Relaxed structures from a DFT study of one Rh atom on free-standing pristine monolayer 1T-PtSe2

They can include metastable forms and reference structures, such as a clean host or a free molecule. Learned potentials proposed many of the starting structures, and made any amorphous part.

A slab (Pt16RhSe32, net moment 3 μB), relaxed in r2SCAN+rVV10:
49
Lattice="14.737 0 0 -7.3685 12.7626 0 0 0 17" pbc="T T F"
Se 0.962 2.691 6.527
Se 11.925 2.699 6.522
Se 6.451 12.166 6.522
Se 4.606 2.657 6.577
Se 8.288 2.653 6.58
Se -0.922 5.841 6.59
Se 6.44 5.843 6.565
Se 2.769 5.858 6.568
Se 10.117 5.859 6.559
Se -2.764 9.045 6.581
Se 0.921 9.047 6.585
Se 4.599 9.044 6.576
Se 8.288 9.035 6.565
Se -4.62 12.24 6.593
Se -0.92 12.232 6.588
Se 2.781 12.243 6.597
Pt -0.92 1.604 7.724
Pt 2.756 1.616 7.902
Pt 6.446 1.598 7.909
Pt 10.137 1.62 7.911
Pt 0.932 4.782 7.898
Pt 4.603 4.787 7.896
Pt 8.285 4.787 7.891
Pt 11.959 4.788 7.9
Pt -0.923 7.977 7.908
Pt 2.765 7.977 7.901
Pt 6.444 7.973 7.887
Pt 10.122 7.975 7.89
Pt -2.768 11.171 7.911
Pt 0.927 11.173 7.915
Pt 4.623 11.16 7.915
Pt 8.278 11.157 7.91
Se 4.596 0.539 9.237
Se 8.293 0.541 9.241
Se -0.936 3.685 9.249
Se 2.764 3.728 9.24
Se 6.445 3.728 9.229
Se 10.125 3.735 9.237
Se -2.769 6.915 9.231
Se 0.92 6.909 9.233
Se 4.607 6.911 9.223
Se 8.283 6.911 9.214
Se -4.608 10.099 9.237
Se -0.922 10.107 9.233
Se 2.767 10.101 9.241
Se 6.45 10.091 9.237
Se 0.887 0.527 9.26
Se 11.991 0.534 9.267
Rh 13.813 1.585 10.478

A slab (Pt16RhSe32, net moment 1 μB), relaxed in r2SCAN+rVV10:
49
Lattice="14.737 0 0 -7.3685 12.7626 0 0 0 17" pbc="T T F"
Se 0.919 2.656 6.414
Se 4.65 2.686 6.37
Se 8.242 2.686 6.371
Se 11.971 2.656 6.413
Se 6.446 5.799 6.371
Se -0.923 5.851 6.412
Se 2.757 5.852 6.408
Se 10.133 5.853 6.408
Se -2.765 9.041 6.412
Se 0.918 9.041 6.412
Se 4.607 9.043 6.413
Se 8.284 9.043 6.413
Se -4.61 12.235 6.413
Se -0.923 12.229 6.408
Se 2.764 12.234 6.413
Se 6.445 12.232 6.402
Pt -0.923 1.597 7.737
Pt 2.778 1.607 7.725
Pt 6.446 1.602 7.721
Pt 10.113 1.606 7.725
Pt 0.92 4.787 7.737
Pt 4.608 4.784 7.719
Pt 8.282 4.784 7.721
Pt 11.97 4.787 7.736
Pt -0.923 7.978 7.739
Pt 2.762 7.977 7.736
Pt 6.445 7.958 7.725
Pt 10.128 7.977 7.737
Pt -6.449 11.168 7.737
Pt -2.765 11.17 7.736
Pt 0.919 11.17 7.736
Pt 4.603 11.168 7.737
Se 0.804 0.466 9.144
Se 4.606 0.542 9.052
Se 8.284 0.542 9.053
Se 12.086 0.467 9.143
Se -0.924 3.724 9.065
Se 2.771 3.722 9.052
Se 6.445 3.724 9.056
Se 10.12 3.722 9.053
Se -2.766 6.913 9.065
Se 0.921 6.913 9.065
Se 4.609 6.906 9.052
Se 8.281 6.907 9.053
Se -4.607 10.105 9.065
Se -0.923 10.107 9.065
Se 2.761 10.105 9.065
Se 6.445 10.237 9.143
Rh 6.444 12.231 10.63

A slab (Pt16RhSe32, net moment 3 μB), relaxed in r2SCAN+rVV10:
49
Lattice="14.737 0 0 -7.3685 12.7626 0 0 0 17" pbc="T T F"
Se 0.821 2.667 6.522
Se 4.622 2.657 6.521
Se -4.637 12.159 6.528
Se 8.265 2.646 6.557
Se 11.93 2.639 6.566
Se -0.957 5.831 6.573
Se 2.723 5.807 6.595
Se 6.402 5.831 6.579
Se 10.088 5.837 6.564
Se -2.801 9.008 6.566
Se 0.886 9.015 6.584
Se 4.564 9.017 6.587
Se 8.246 9.021 6.578
Se -0.969 12.214 6.59
Se 2.727 12.207 6.581
Se 6.422 12.218 6.593
Pt 2.731 1.57 7.724
Pt 6.415 1.585 7.898
Pt 10.094 1.582 7.89
Pt 13.771 1.59 7.91
Pt 4.582 4.745 7.908
Pt 0.864 4.753 7.914
Pt 8.251 4.767 7.89
Pt 11.931 4.768 7.886
Pt 2.725 7.946 7.914
Pt -0.963 7.952 7.898
Pt 6.409 7.955 7.908
Pt 10.092 7.957 7.895
Pt -2.812 11.138 7.898
Pt 0.882 11.146 7.907
Pt 4.571 11.148 7.911
Pt 8.271 11.142 7.904
Se 4.535 0.541 9.249
Se 8.252 0.514 9.23
Se 11.929 0.514 9.237
Se -0.975 3.706 9.236
Se 6.42 3.7 9.235
Se 10.092 3.707 9.214
Se -2.807 6.89 9.221
Se 0.876 6.89 9.239
Se 4.571 6.882 9.238
Se 8.254 6.89 9.229
Se -4.641 10.078 9.24
Se -0.965 10.083 9.232
Se 2.726 10.08 9.232
Se 6.417 10.085 9.237
Se 0.89 0.542 9.262
Se 2.711 3.684 9.267
Rh 2.709 1.58 10.479

A slab (Pt16RhSe32, net moment 3 μB), relaxed in r2SCAN+rVV10:
49
Lattice="14.737 0 0 -7.3685 12.7626 0 0 0 17" pbc="T T F"
Pt -1.083 2.054 6.662
Se 11.452 2.859 6.8
Se 1.224 2.732 7.022
Se -0.915 5.801 7.216
Se 6.484 12.301 7.233
Se 8.173 2.649 7.29
Se 2.777 5.852 7.289
Se 6.417 5.863 7.315
Se 10.083 5.891 7.266
Se -2.768 9.039 7.324
Se 0.922 9.027 7.29
Se 4.607 9.061 7.305
Se 2.753 12.217 7.252
Se 4.58 2.606 7.379
Se 8.286 9.089 7.352
Se -4.607 12.216 7.411
Se -0.936 12.219 7.362
Pt 10.117 1.602 8.514
Pt 11.956 4.717 8.487
Pt 0.916 4.738 8.556
Pt 4.589 4.774 8.648
Pt 8.265 4.787 8.61
Pt -0.917 7.932 8.595
Pt 2.77 7.974 8.62
Pt 6.436 7.999 8.647
Pt 10.127 7.967 8.647
Pt 0.933 11.148 8.628
Pt 4.613 11.223 8.595
Pt 2.725 1.554 8.742
Pt 6.438 1.572 8.704
Pt -2.752 11.137 8.698
Pt -6.422 11.203 8.767
Rh -0.561 1.368 9.046
Se 12.049 0.621 9.852
Se -0.917 3.639 9.867
Se 10.138 3.699 9.856
Se -2.737 6.816 9.907
Se 0.911 6.852 9.909
Se 2.792 10.117 9.938
Se 8.359 0.506 9.973
Se 2.724 3.731 9.974
Se 6.445 3.728 9.981
Se 4.599 6.912 9.953
Se 8.279 6.904 9.957
Se -0.891 10.046 9.967
Se -4.583 10.053 10.029
Se 6.41 10.138 9.981
Se 4.602 0.498 10.057
Se 1.141 0.392 10.338

A slab (Pt16RhSe32, net moment 3 μB), relaxed in r2SCAN+rVV10:
49
Lattice="14.737 0 0 -7.3685 12.7626 0 0 0 17" pbc="T T F"
Se 1.153 2.78 6.662
Se 2.792 5.832 6.941
Se 4.661 2.654 6.971
Se -0.949 5.822 7.026
Se 6.513 5.849 7.033
Se -2.765 9.037 7.049
Se 0.915 9.043 7.019
Se 4.663 9.089 7.026
Se -4.654 12.217 7.021
Se -0.918 12.218 7.044
Se 8.386 2.635 7.093
Se 12.047 2.623 7.134
Se 10.179 5.813 7.092
Se 8.294 9.075 7.064
Se 2.787 12.227 7.144
Se 6.408 12.344 7.149
Rh -0.546 1.797 7.955
Pt 2.746 1.637 8.234
Pt 0.939 4.734 8.255
Pt 4.637 4.783 8.301
Pt 2.779 7.959 8.295
Pt 6.453 1.588 8.353
Pt -2.724 4.76 8.445
Pt 8.331 4.769 8.405
Pt -4.6 7.983 8.382
Pt -0.919 7.959 8.353
Pt 6.47 7.98 8.372
Pt 0.908 11.149 8.391
Pt -2.788 11.171 8.355
Pt 8.245 11.204 8.407
Pt 10.182 1.547 8.514
Pt 4.593 11.16 8.485
Se 4.562 0.556 9.649
Se 2.776 3.716 9.588
Se 0.955 6.867 9.62
Se 4.607 6.896 9.637
Se 8.229 0.513 9.735
Se 6.446 3.719 9.676
Se -2.758 6.928 9.712
Se 8.301 6.909 9.711
Se 2.714 9.999 9.71
Se -4.623 10.118 9.697
Se -0.947 10.086 9.686
Se 6.454 10.089 9.748
Se 0.878 0.602 9.768
Se 10.176 3.706 9.785
Se -0.831 4.023 9.977
Se 11.539 0.18 10.201
Pt 13.333 1.687 10.338

A slab (Pt16RhSe32, net moment 3 μB), relaxed in r2SCAN+rVV10:
49
Lattice="14.737 0 0 -7.3685 12.7626 0 0 0 17" pbc="T T F"
Se 8.291 2.677 6.619
Se 10.174 5.855 6.647
Se -4.6 12.331 6.62
Se 12.024 2.647 6.677
Se 0.923 2.685 6.706
Se 4.626 2.743 6.657
Se -0.879 5.876 6.685
Se 2.809 5.922 6.736
Se 6.463 5.929 6.708
Se -2.746 9.062 6.671
Se 0.971 9.056 6.7
Se 8.372 9.057 6.698
Se 2.842 12.219 6.694
Se -0.978 12.252 6.658
Se 4.714 9.135 6.922
Se 6.498 12.147 6.916
Pt 6.452 1.628 7.961
Pt 10.144 1.625 7.977
Pt 2.787 1.654 7.992
Pt -2.72 4.787 7.989
Pt 0.95 4.824 8.028
Pt 4.643 4.85 8.039
Pt 8.319 4.795 7.972
Pt -4.528 7.948 8.012
Pt -0.891 8.007 8.007
Rh -6.27 11.223 7.957
Pt -2.814 11.221 7.962
Pt 0.899 11.206 7.976
Pt -0.89 1.597 8.063
Pt 2.802 8.026 8.095
Pt 6.575 7.98 8.103
Pt 4.57 11.223 8.27
Se 0.997 0.529 9.349
Se 4.609 0.569 9.304
Se 8.285 0.57 9.291
Se 6.489 3.738 9.316
Se 10.148 3.739 9.292
Se -0.891 3.754 9.344
Se -2.696 6.893 9.334
Se -0.945 10.153 9.309
Se 11.942 0.675 9.417
Se 2.802 3.775 9.354
Se 0.933 6.945 9.359
Se 8.405 6.893 9.388
Se 4.673 6.966 9.426
Se 2.608 10.142 9.428
Se -4.523 9.939 9.538
Pt 7.68 9.646 9.844
Se 5.65 10.448 10.381

A slab (Pt16RhSe32, net moment 3 μB), relaxed in r2SCAN+rVV10:
49
Lattice="14.737 0 0 -7.3685 12.7626 0 0 0 17" pbc="T T F"
Se 12.023 2.63 6.711
Se 4.644 2.71 6.674
Se 8.282 2.669 6.661
Se -0.88 5.826 6.735
Se 6.433 5.858 6.705
Se 10.119 5.85 6.661
Se -2.739 9.034 6.709
Se 0.948 9.024 6.735
Se 8.265 8.981 6.674
Se -4.573 12.212 6.736
Se -0.904 12.213 6.709
Se 2.804 12.207 6.735
Se 2.757 5.825 6.772
Se 4.624 9.057 6.772
Se 0.91 2.562 6.933
Se 6.525 12.289 6.933
Pt 6.473 1.605 8.002
Pt 10.121 1.596 8.011
Pt -2.769 4.794 8.011
Pt 8.291 4.785 7.999
Pt 10.136 7.95 8.002
Pt -0.901 7.96 8.048
Pt 0.945 11.158 8.048
Pt 2.87 1.567 8.064
Pt 0.929 4.761 8.122
Pt 4.609 4.779 8.071
Pt 2.775 7.97 8.081
Pt 6.455 7.977 8.071
Pt -6.37 11.089 8.064
Pt -2.721 11.143 8.056
Pt 4.63 11.172 8.122
Pt 13.759 1.628 8.282
Se 8.292 0.541 9.346
Se 10.126 3.726 9.326
Se -2.77 6.906 9.346
Se 4.659 0.495 9.433
Se 2.795 3.674 9.428
Se 6.474 3.712 9.351
Se 0.928 6.913 9.402
Se 4.619 6.905 9.41
Se 8.312 6.895 9.351
Se -4.547 10.076 9.433
Se -0.887 10.084 9.381
Se 2.767 10.097 9.402
Se 6.505 10.101 9.428
Se 11.844 0.53 9.457
Se -0.984 3.835 9.457
Rh -5.264 12.611 9.825
Se 0.236 0.927 10.339

A slab (Pt16RhSe32, net moment 3 μB), relaxed in r2SCAN+rVV10:
49
Lattice="14.737 0 0 -7.3685 12.7626 0 0 0 17" pbc="T T F"
Se -3.932 11.837 6.661
Rh 1.568 0.152 7.178
Se -2.712 8.929 7.544
Se -0.803 12.235 7.543
Se 0.851 2.691 7.566
Se 4.536 2.665 7.572
Se 8.275 2.668 7.598
Se 11.928 2.681 7.619
Se 2.73 5.87 7.649
Se 6.422 5.86 7.59
Se 10.113 5.852 7.598
Se 4.568 9.052 7.649
Se 8.247 9.091 7.573
Se 6.383 12.27 7.565
Se -0.926 5.859 7.654
Se 0.915 9.039 7.674
Se 2.75 12.224 7.654
Pt -2.718 11.136 8.719
Pt 6.411 1.593 8.878
Pt 13.763 1.622 8.943
Pt 2.674 1.677 8.936
Pt 4.586 4.788 8.929
Pt 8.266 4.795 8.919
Pt 6.433 7.986 8.93
Pt 10.112 8.003 8.879
Pt 8.17 11.198 8.938
Pt 10.096 1.607 8.951
Pt 0.905 4.816 8.998
Pt 11.942 4.804 8.951
Pt -0.927 7.971 8.989
Pt 2.75 7.98 9.001
Pt 0.92 11.169 8.988
Pt 4.569 11.159 8.998
Se 4.516 0.476 10.067
Se -4.606 10.203 10.068
Se 6.418 3.707 10.228
Se 8.284 6.939 10.229
Se 0.877 0.554 10.265
Se 8.238 0.558 10.264
Se 11.946 0.552 10.29
Se -0.957 3.731 10.29
Se 10.093 3.74 10.264
Se 2.776 3.784 10.326
Se -2.815 6.938 10.265
Se 0.922 6.915 10.339
Se 4.608 6.907 10.296
Se -0.982 10.135 10.289
Se 2.759 10.097 10.338
Se 6.397 10.054 10.327

A slab (Pt16RhSe32, net moment 3 μB), relaxed in r2SCAN+rVV10:
49
Lattice="14.737 0 0 -7.3685 12.7626 0 0 0 17" pbc="T T F"
Se -4.669 11.654 6.831
Se 6.508 11.654 6.831
Rh 0.919 0.49 7.203
Se 0.919 2.876 7.226
Se 8.288 8.741 7.209
Se -0.934 12.263 7.234
Se 2.773 12.263 7.234
Se 8.288 2.669 7.29
Se 4.595 2.756 7.293
Se 11.98 2.755 7.292
Se 6.425 5.802 7.329
Se 10.151 5.802 7.329
Se -2.746 8.977 7.302
Se 4.585 8.977 7.302
Se 0.919 9.055 7.344
Se -0.886 5.889 7.457
Se 2.725 5.888 7.457
Pt 8.288 10.857 8.424
Pt -2.811 11.182 8.512
Pt 4.65 11.182 8.513
Pt 6.424 1.615 8.589
Pt 10.152 1.615 8.589
Pt 8.288 4.761 8.647
Pt 6.432 7.921 8.637
Pt 10.144 7.921 8.638
Pt 0.919 11.22 8.591
Pt -0.904 1.831 8.655
Pt 2.741 1.831 8.655
Pt -2.755 4.814 8.719
Pt 4.594 4.815 8.719
Pt -0.92 8.033 8.721
Pt 2.759 8.033 8.721
Pt 0.919 4.906 8.89
Se 0.919 0.528 9.714
Se 4.51 0.554 9.814
Se 12.065 0.554 9.814
Se 8.288 0.567 9.907
Se -4.603 10.089 9.899
Se 6.441 10.089 9.9
Se -0.963 10.231 9.934
Se 2.801 10.231 9.934
Se 6.446 3.702 9.974
Se 10.13 3.702 9.974
Se 8.288 6.886 9.978
Se -2.76 6.962 10.055
Se 4.598 6.962 10.055
Se 0.919 7.053 10.11
Se -0.963 3.873 10.169
Se 2.802 3.873 10.169

A slab (Pt16RhSe32, net moment 3 μB), relaxed in r2SCAN+rVV10:
49
Lattice="14.737 0 0 -7.3685 12.7626 0 0 0 17" pbc="T T F"
Se 11.828 2.741 6.571
Se 8.205 2.723 6.668
Se 10.097 5.881 6.733
Se 0.944 2.618 6.85
Se 4.545 2.68 6.776
Se -0.911 5.821 6.8
Se 2.725 5.851 6.819
Se 6.405 5.892 6.772
Se -2.763 9.039 6.796
Se 0.91 9.031 6.798
Se 4.589 9.072 6.822
Se 8.268 9.078 6.806
Se -0.935 12.224 6.768
Se 2.765 12.217 6.756
Se 6.479 12.23 6.84
Se -4.611 12.239 6.862
Pt 13.633 1.683 7.926
Pt 10.067 1.63 7.998
Pt 6.435 1.615 8.054
Pt 4.585 4.802 8.112
Pt 8.254 4.816 8.054
Pt 11.926 4.774 8.054
Pt -0.926 7.959 8.122
Pt 2.749 7.983 8.133
Pt 6.43 8.006 8.13
Pt 10.124 7.977 8.104
Pt -2.751 11.161 8.136
Pt 0.916 11.171 8.098
Pt 4.606 11.186 8.14
Pt 2.792 1.59 8.196
Pt 0.92 4.76 8.165
Pt -6.436 11.189 8.21
Se 8.28 0.566 9.373
Se 11.945 0.624 9.377
Se 6.443 3.733 9.396
Se 10.084 3.723 9.355
Se -2.781 6.882 9.424
Se 8.277 6.918 9.428
Se -0.908 10.094 9.443
Se 4.692 0.531 9.463
Se -0.932 3.647 9.455
Se 2.771 3.727 9.493
Se 0.909 6.909 9.465
Se 4.598 6.924 9.455
Se -4.569 10.057 9.479
Se 2.746 10.123 9.451
Se 6.436 10.129 9.493
Se 1.386 0.335 9.855
Rh -0.605 1.332 10.429

A slab (Pt16RhSe32, net moment 3 μB), relaxed in r2SCAN+rVV10:
49
Lattice="14.737 0 0 -7.3685 12.7626 0 0 0 17" pbc="T T F"
Se 8.294 8.878 6.571
Se 6.44 5.811 6.734
Se 10.12 5.755 6.669
Se 4.587 2.628 6.806
Se 8.276 2.608 6.773
Se 11.986 2.604 6.776
Se -0.905 5.848 6.768
Se 2.766 5.857 6.797
Se 0.937 9.043 6.799
Se -2.75 9.055 6.756
Se 4.627 9.071 6.801
Se -0.938 12.209 6.822
Se 2.783 12.205 6.82
Se -4.619 12.265 6.841
Se 0.919 2.658 6.862
Se 6.475 12.277 6.851
Pt 8.308 10.971 7.927
Pt 10.137 7.91 7.999
Pt 6.433 1.573 8.131
Pt 10.13 1.577 8.113
Pt 8.283 4.748 8.055
Pt 0.923 4.806 8.137
Pt 4.612 4.787 8.105
Pt 11.965 4.773 8.054
Pt 6.484 7.949 8.054
Pt -0.919 7.977 8.098
Pt 2.783 7.988 8.123
Pt -2.777 11.165 8.14
Pt 0.925 11.159 8.134
Pt -0.929 1.631 8.195
Pt 2.74 1.602 8.211
Pt 4.63 11.187 8.166
Se 6.452 3.717 9.428
Se 10.127 3.722 9.395
Se -2.785 6.895 9.373
Se 0.925 6.937 9.444
Se 4.644 6.92 9.424
Se 8.315 6.879 9.356
Se -4.668 10.04 9.378
Se 4.59 0.516 9.494
Se 8.286 0.527 9.456
Se 11.968 0.543 9.493
Se -0.962 3.805 9.463
Se 2.788 3.784 9.48
Se -0.927 10.086 9.451
Se 2.774 10.103 9.466
Se 6.52 10.141 9.458
Se 0.86 1.041 9.852
Rh -6.37 11.583 10.429

A slab (Pt16RhSe32, net moment 3 μB), relaxed in r2SCAN+rVV10:
49
Lattice="14.737 0 0 -7.3685 12.7626 0 0 0 17" pbc="T T F"
Rh -6.061 11.312 6.571
Se -4.202 12.539 7.144
Se 11.971 2.649 7.533
Se 0.92 2.67 7.506
Se 4.649 2.737 7.536
Se 10.106 5.847 7.548
Se -0.934 5.852 7.543
Se -2.792 9.045 7.506
Se -0.863 12.242 7.52
Se 6.508 12.186 7.543
Se 8.304 2.668 7.556
Se 2.752 5.854 7.603
Se 6.413 5.861 7.626
Se 0.91 9.034 7.571
Se 4.581 9.002 7.644
Se 8.194 9.064 7.622
Se 2.781 12.202 7.575
Pt -0.899 1.584 8.834
Pt 2.782 1.62 8.803
Pt -2.777 11.191 8.788
Pt 6.458 1.605 8.862
Pt 10.144 1.585 8.877
Pt 0.897 4.779 8.887
Pt 4.582 4.788 8.944
Pt 8.283 4.786 8.901
Pt 11.96 4.779 8.865
Pt -0.956 7.979 8.869
Pt 2.719 7.964 8.944
Pt 10.115 7.989 8.86
Pt 4.591 11.123 8.945
Pt 0.917 11.163 8.895
Pt 6.385 7.94 9.001
Pt 8.121 11.055 9.073
Se 0.967 0.533 10.149
Se 4.595 0.533 10.137
Se 8.29 0.534 10.203
Se 12.004 0.529 10.199
Se -0.942 3.693 10.179
Se 2.715 3.684 10.223
Se 6.446 3.709 10.231
Se 10.134 3.711 10.201
Se -2.799 6.917 10.177
Se 0.863 6.9 10.227
Se 8.301 6.91 10.243
Se -4.59 10.133 10.159
Se -0.965 10.106 10.193
Se 4.508 6.875 10.331
Se 2.718 10.092 10.266
Se 6.302 10.02 10.429

A slab (Pt16RhSe32, net moment 3 μB), relaxed in r2SCAN+rVV10:
49
Lattice="14.737 0 0 -7.3685 12.7626 0 0 0 17" pbc="T T F"
Rh -6.129 11.439 6.571
Se -4.139 12.436 7.145
Se 0.91 2.641 7.506
Se 11.958 2.648 7.549
Se 4.643 2.713 7.52
Se -0.927 5.847 7.544
Se 10.121 5.862 7.534
Se -2.755 9.044 7.507
Se 8.28 9.125 7.544
Se -0.833 12.24 7.536
Se 8.304 2.677 7.557
Se 2.752 5.853 7.572
Se 6.43 5.889 7.576
Se 0.918 9.038 7.604
Se 4.559 9.048 7.644
Se 6.419 12.146 7.622
Se 2.755 12.205 7.627
Pt 2.776 1.581 8.789
Pt -4.605 8.011 8.835
Pt -2.733 11.181 8.803
Pt 6.46 1.61 8.863
Pt 10.127 1.6 8.902
Pt 13.817 1.585 8.86
Pt 0.904 4.764 8.87
Pt 4.599 4.794 8.895
Pt 8.286 4.811 8.878
Pt 11.96 4.788 8.866
Pt -0.94 7.969 8.887
Pt 2.729 7.955 8.945
Pt 6.401 7.997 8.946
Pt 0.91 11.156 8.945
Pt 4.542 11.141 9.001
Pt 8.107 11.088 9.074
Se 4.601 0.532 10.137
Se 0.954 0.54 10.159
Se 8.277 0.547 10.232
Se 11.976 0.553 10.243
Se -0.936 3.699 10.178
Se 2.742 3.693 10.193
Se 6.449 3.731 10.203
Se 10.122 3.74 10.201
Se -2.8 6.92 10.18
Se 0.88 6.879 10.227
Se 8.301 6.95 10.199
Se -0.98 10.091 10.223
Se -4.582 10.153 10.15
Se 4.572 6.89 10.266
Se 2.681 10.048 10.332
Se 6.302 10.03 10.429
